Relaxed structures: MgAgGaSe3

In MgAgGaSe3, a fraction x of the Se atoms was replaced by S. Every composition used one cell of 12 atoms with 6 of these sites, and the atoms and the lattice relaxed.

MgAgGaSe3 (started in Cm), relaxed in optB86b-vdW (VASP):
12
Lattice="6.882 -2.0478 -0.0466 4.3156 2.0488 5.4094 -2.567 -4.0968 5.4559" pbc="T T T"
Se 3.15 -2.047 3.006
Mg 7.507 0.001 3.622
Mg 0.625 -2.048 3.668
Se 6.942 -2.047 5.042
Se 0.06 -4.096 5.088
Ag 4.31 -2.05 5.376
Se 3.638 -4.098 6.887
Se 3.638 -0.001 6.888
Ga 8.164 -2.046 7.134
Ga 1.281 -4.095 7.18
Se 7.465 -4.095 8.415
Ag 1.743 -2.05 10.832

MgAgGaSe3 (started in Cm), relaxed in optPBE-vdW (VASP):
12
Lattice="6.9653 -2.0732 -0.0478 4.3673 2.0741 5.4681 -2.5986 -4.1476 5.5157" pbc="T T T"
Se 3.173 -2.073 3.031
Mg 0.632 -2.073 3.707
Mg 7.597 0.001 3.66
Se 0.08 -4.147 5.129
Se 7.046 -2.072 5.081
Ag 4.37 -2.075 5.441
Se 3.672 -4.148 6.981
Se 3.673 -0.001 6.981
Ga 8.257 -2.072 7.209
Ga 1.291 -4.146 7.257
Se 7.54 -4.146 8.499
Ag 1.772 -2.075 10.956

MgAgGaSe3 (started in Cm), relaxed in r2SCAN+D3(BJ) (our DFT code):
12
Lattice="6.843 -2.0231 -0.0517 4.287 2.0241 5.3812 -2.5566 -4.047 5.4325" pbc="T T T"
Se 3.123 -2.023 2.974
Mg 0.618 -2.023 3.649
Mg 7.462 0.001 3.597
Se 6.916 -2.022 5.023
Se 0.073 -4.046 5.075
Ag 4.288 -2.024 5.334
Se 3.596 -4.047 6.87
Se 3.596 0 6.87
Ga 1.268 -4.046 7.148
Ga 8.111 -2.022 7.097
Se 7.41 -4.046 8.355
Ag 1.732 -2.024 10.767

MgAgGaSe3 (Cm), relaxed in r2SCAN0 (our DFT code):
{"group": "Cm", "cell": {"a": 13.744, "b": 4.052, "c": 6.029, "beta": 115.73}, "sites": [["Ag", "2a", 0.001, 0, 0.0078], ["Ga", "2a", 0.1606, 0.5, 0.6781], ["Mg", "2a", 0.3286, 0, 0.3255], ["Se", "2a", 0, 0.5, 0.7233], ["Se", "2a", 0.169, 0, 0.4493], ["Se", "2a", 0.3183, 0.5, 0.0619]]}

MgAgGaSe2S (P1), relaxed in PBEsol (our DFT code):
12
Lattice="6.7263 -2.0172 -0.0424 4.2156 2.0029 5.2542 -2.5009 -4.0162 5.2981" pbc="T T T"
Se 3.121 -2.026 2.943
Mg 7.256 -0.079 3.497
Mg 0.585 -1.951 3.559
Se 0.054 -4.021 4.937
S 6.799 -2.027 4.896
Ag 4.2 -5.892 5.289
Ag 4.336 -2.147 5.274
Se 3.566 -0.019 6.596
S 3.519 -3.998 6.723
Ga 7.958 -2.024 6.868
Ga 1.296 -4.017 6.981
Se 7.291 -4.018 8.184

MgAgGaSe2S (P1), relaxed in r2SCAN (our DFT code):
12
Lattice="6.7764 -2.0162 -0.0616 4.2335 2.0058 5.3003 -2.5354 -4.0179 5.3623" pbc="T T T"
Se 3.114 -2.028 2.939
Mg 7.305 -0.071 3.525
Mg 0.585 -1.955 3.597
S 6.873 -2.026 4.924
Se 0.075 -4.02 4.99
Ag 4.223 -5.882 5.311
Ag 4.355 -2.156 5.314
Se 3.557 -0.012 6.697
S 3.502 -4.004 6.837
Ga 7.999 -2.021 6.916
Ga 1.28 -4.019 7.057
Se 7.299 -4.015 8.22

MgAgGaSe2S (P1), relaxed in optPBE-vdW (VASP):
12
Lattice="6.851 -2.0481 -0.0557 4.2858 2.0395 5.3579 -2.5588 -4.0834 5.4135" pbc="T T T"
Se 3.14 -2.059 2.982
Mg 0.591 -1.982 3.638
Mg 7.383 -0.074 3.566
Se 0.084 -4.085 5.016
S 6.957 -2.056 4.958
Ag 4.277 -5.984 5.381
Ag 4.41 -2.184 5.379
Se 3.615 -0.013 6.771
S 3.558 -4.069 6.91
Ga 8.09 -2.053 6.992
Ga 1.301 -4.083 7.126
Se 7.375 -4.08 8.32

MgAgGaSe2S (P1), relaxed in r2SCAN+D3(BJ) (our DFT code):
12
Lattice="6.7388 -2.0041 -0.0594 4.2107 1.9909 5.2754 -2.5189 -3.9908 5.3359" pbc="T T T"
Se 3.095 -2.018 2.93
Mg 7.264 -0.073 3.513
Mg 0.58 -1.944 3.576
S 6.836 -2.017 4.902
Se 0.075 -3.993 4.968
Ag 4.202 -5.834 5.282
Ag 4.336 -2.15 5.28
Se 3.545 -0.014 6.658
S 3.487 -3.975 6.809
Ga 7.959 -2.011 6.885
Ga 1.273 -3.992 7.028
Se 7.257 -3.989 8.187

Mg2Ag2Ga2Se3S3 (P1), relaxed in PBEsol (our DFT code):
12
Lattice="6.6807 -1.9932 -0.0444 4.1834 1.9722 5.2271 -2.4827 -3.9582 5.273" pbc="T T T"
Se 3.034 -1.981 2.946
Mg 0.512 -2.057 3.536
S 0.064 -3.991 4.936
Se 6.732 -1.982 4.881
Ag 4.223 1.852 5.106
Ag 4.165 -1.85 5.29
Se 3.556 -4.006 6.598
S 3.478 0.052 6.693
Ga 1.222 -3.939 6.911
Ga 7.948 -2.028 6.927
S 7.302 -3.99 8.092
Mg 4.898 -3.913 8.766

Mg2Ag2Ga2Se3S3 (P1), relaxed in r2SCAN (our DFT code):
12
Lattice="6.7303 -1.9938 -0.0527 4.2089 1.9748 5.2791 -2.5082 -3.9624 5.3333" pbc="T T T"
Se 3.032 -1.98 2.94
Mg 0.518 -2.054 3.583
Se 6.817 -1.983 4.927
S 0.098 -3.993 4.984
Ag 4.25 1.84 5.166
Ag 4.203 -1.836 5.304
Se 3.556 -3.995 6.698
S 3.473 0.035 6.815
Ga 1.223 -3.939 6.978
Ga 7.993 -2.032 6.999
S 7.318 -3.995 8.149
Mg 4.916 -3.919 8.853

Mg2Ag2Ga2Se3S3 (P1), relaxed in optB86b-vdW (VASP):
12
Lattice="6.7248 -2.0031 -0.0466 4.2093 1.9809 5.2776 -2.5003 -3.9773 5.3263" pbc="T T T"
Se 3.033 -1.989 2.967
Mg 0.513 -2.068 3.584
Se 6.797 -1.99 4.92
S 0.086 -4.015 4.973
Ag 4.249 1.846 5.149
Ag 4.196 -1.841 5.328
Se 3.582 -4.021 6.675
S 3.494 0.051 6.798
Ga 1.23 -3.961 6.974
Ga 7.995 -2.039 6.999
S 7.325 -4.013 8.159
Mg 4.925 -3.934 8.848

Mg2Ag2Ga2Se3S3 (P1), relaxed in optPBE-vdW (VASP):
12
Lattice="6.801 -2.0235 -0.0481 4.2582 2.0081 5.3347 -2.5318 -4.026 5.3837" pbc="T T T"
Se 3.053 -2.012 2.983
Mg 0.518 -2.09 3.619
S 0.105 -4.057 5.012
Se 6.895 -2.011 4.958
Ag 4.299 1.879 5.224
Ag 4.253 -1.869 5.376
Se 3.612 -4.059 6.771
S 3.525 0.04 6.888
Ga 1.237 -4.004 7.047
Ga 8.082 -2.061 7.071
S 7.388 -4.054 8.24
Mg 4.978 -3.975 8.948

Mg2Ag2Ga2Se3S3 (P1), relaxed in r2SCAN+D3(BJ) (our DFT code):
12
Lattice="6.6923 -1.9824 -0.0518 4.1844 1.9591 5.2552 -2.4921 -3.9351 5.3097" pbc="T T T"
Se 3.011 -1.967 2.933
Mg 0.513 -2.042 3.57
Se 6.777 -1.971 4.907
S 0.096 -3.97 4.964
Ag 4.227 1.821 5.13
Ag 4.18 -1.818 5.279
Se 3.544 -3.972 6.663
S 3.457 0.04 6.787
Ga 1.219 -3.916 6.949
Ga 7.947 -2.02 6.972
S 7.277 -3.972 8.116
Mg 4.89 -3.896 8.81

Mg2Ag2Ga2Se3S3 (P1), relaxed in r2SCAN0 (our DFT code):
12
Lattice="6.7207 -1.9815 -0.0568 4.2007 1.9664 5.2728 -2.5099 -3.9447 5.3319" pbc="T T T"
Se 3.02 -1.969 2.919
Mg 0.515 -2.041 3.575
Se 6.817 -1.97 4.922
S 0.108 -3.969 4.984
Ag 4.244 1.844 5.17
Ag 4.198 -1.844 5.286
Se 3.533 -3.973 6.714
S 3.455 0.025 6.816
Ga 1.211 -3.918 6.976
Ga 7.976 -2.021 6.988
S 7.295 -3.971 8.128
Mg 4.904 -3.897 8.847

Mg2Ag2Ga2SeS5 (P1), relaxed in PBEsol (our DFT code):
12
Lattice="6.5663 -1.9548 -0.0389 4.1226 1.9585 5.1352 -2.4457 -3.9128 5.1727" pbc="T T T"
Se 3.003 -1.958 2.908
Mg 0.472 -1.958 3.478
S 0.064 -3.926 4.832
S 6.661 -1.937 4.786
Ag 4.22 -1.965 5.237
S 3.452 -3.938 6.533
S 3.443 0.026 6.507
Ga 7.8 -1.983 6.747
Ga 1.233 -3.882 6.79
S 7.147 -3.908 7.94
Mg 4.731 -3.903 8.589
Ag 1.683 -1.947 10.238

Mg2Ag2Ga2SeS5 (P1), relaxed in r2SCAN (our DFT code):
12
Lattice="6.6197 -1.956 -0.0583 4.1413 1.9599 5.1809 -2.4807 -3.9159 5.2381" pbc="T T T"
Se 2.999 -1.958 2.897
Mg 0.479 -1.96 3.521
S 6.738 -1.94 4.816
S 0.087 -3.927 4.882
Ag 4.247 -1.965 5.254
S 3.439 -3.932 6.639
S 3.429 0.016 6.618
Ga 7.84 -1.987 6.8
Ga 1.22 -3.882 6.861
S 7.155 -3.911 7.982
Mg 4.744 -3.907 8.676
Ag 1.671 -1.951 10.35

Mg2Ag2Ga2SeS5 (P1), relaxed in optPBE-vdW (VASP):
12
Lattice="6.6843 -1.9846 -0.0539 4.1852 1.9873 5.2319 -2.5005 -3.9716 5.2847" pbc="T T T"
Se 3.019 -1.987 2.938
Mg 0.479 -1.988 3.559
S 6.814 -1.968 4.845
S 0.097 -3.985 4.906
Ag 4.298 -1.993 5.32
S 3.487 -3.99 6.707
S 3.477 0.018 6.688
Ga 1.236 -3.939 6.922
Ga 7.921 -2.015 6.866
S 7.217 -3.968 8.064
Mg 4.795 -3.963 8.76
Ag 1.696 -1.979 10.451

Mg2Ag2Ga2SeS5 (P1), relaxed in r2SCAN+D3(BJ) (our DFT code):
12
Lattice="6.5836 -1.9433 -0.0553 4.121 1.9476 5.1575 -2.4652 -3.8909 5.2116" pbc="T T T"
Se 2.98 -1.946 2.892
Mg 0.474 -1.948 3.504
S 6.703 -1.926 4.796
S 0.085 -3.903 4.86
Ag 4.229 -1.954 5.228
S 3.426 -3.91 6.607
S 3.419 0.019 6.585
Ga 1.215 -3.859 6.831
Ga 7.801 -1.973 6.773
S 7.117 -3.885 7.949
Mg 4.722 -3.88 8.635
Ag 1.667 -1.937 10.29

MgAgGaS3 (Cm), relaxed in HSE06 (our DFT code):
{"group": "Cm", "cell": {"a": 13.18, "b": 3.875, "c": 5.775, "beta": 115.74}, "sites": [["Ag", "2a", 0.0001, 0, 0.9915], ["Ga", "2a", 0.339, 0, 0.3225], ["Mg", "2a", 0.171, 0.5, 0.6739], ["S", "2a", 0.1837, 0, 0.9381], ["S", "2a", 0.3292, 0.5, 0.5469], ["S", "2a", 0.4991, 0, 0.2812]]}

MgAgGaS3 (Cm), relaxed in PBEsol (our DFT code):
{"group": "Cm", "cell": {"a": 13.037, "b": 3.857, "c": 5.699, "beta": 115.62}, "sites": [["Ag", "2a", 0.4993, 0.5, 0.9912], ["Ga", "2a", 0.3397, 0, 0.3232], ["Mg", "2a", 0.1707, 0.5, 0.6739], ["S", "2a", 0.1806, 0, 0.9401], ["S", "2a", 0.3325, 0.5, 0.5539], ["S", "2a", 0.4994, 0, 0.2718]]}

MgAgGaS3 (Cm), relaxed in r2SCAN (our DFT code):
{"group": "Cm", "cell": {"a": 13.14, "b": 3.862, "c": 5.762, "beta": 115.66}, "sites": [["Ag", "2a", 0.4996, 0.5, 0.9891], ["Ga", "2a", 0.3394, 0, 0.3229], ["Mg", "2a", 0.1709, 0.5, 0.6742], ["S", "2a", 0.1836, 0, 0.9394], ["S", "2a", 0.3297, 0.5, 0.5484], ["S", "2a", 0.4994, 0, 0.28]]}

MgAgGaS3 (started in Cm), relaxed in optPBE-vdW (VASP):
12
Lattice="6.6304 -1.9575 -0.0485 4.1548 1.9575 5.2121 -2.4755 -3.9148 5.2605" pbc="T T T"
S 3 -1.958 2.858
Mg 0.595 -1.958 3.534
Mg 7.225 0 3.486
S 0.113 -3.915 4.905
S 6.744 -1.958 4.856
Ag 4.176 -1.957 5.162
S 3.463 -3.915 6.692
S 3.463 0 6.692
Ga 1.225 -3.915 6.924
Ga 7.855 -1.957 6.875
S 7.155 -3.915 8.07
Ag 1.7 -1.957 10.422

MgAgGaS3 (Cm), relaxed in r2SCAN+D3(BJ) (our DFT code):
{"group": "Cm", "cell": {"a": 13.068, "b": 3.837, "c": 5.735, "beta": 115.62}, "sites": [["Ag", "2a", 0.4993, 0.5, 0.9877], ["Ga", "2a", 0.3395, 0, 0.3234], ["Mg", "2a", 0.1708, 0.5, 0.6743], ["S", "2a", 0.1834, 0, 0.9397], ["S", "2a", 0.3297, 0.5, 0.5493], ["S", "2a", 0.4998, 0, 0.2798]]}

MgAgGaS3 (Cm), relaxed in r2SCAN0 (our DFT code):
{"group": "Cm", "cell": {"a": 13.129, "b": 3.845, "c": 5.764, "beta": 115.72}, "sites": [["Ag", "2a", 0.4998, 0.5, 0.9892], ["Ga", "2a", 0.3391, 0, 0.3229], ["Mg", "2a", 0.1709, 0.5, 0.6739], ["S", "2a", 0.1846, 0, 0.9395], ["S", "2a", 0.3287, 0.5, 0.5458], ["S", "2a", 0.4991, 0, 0.2828]]}
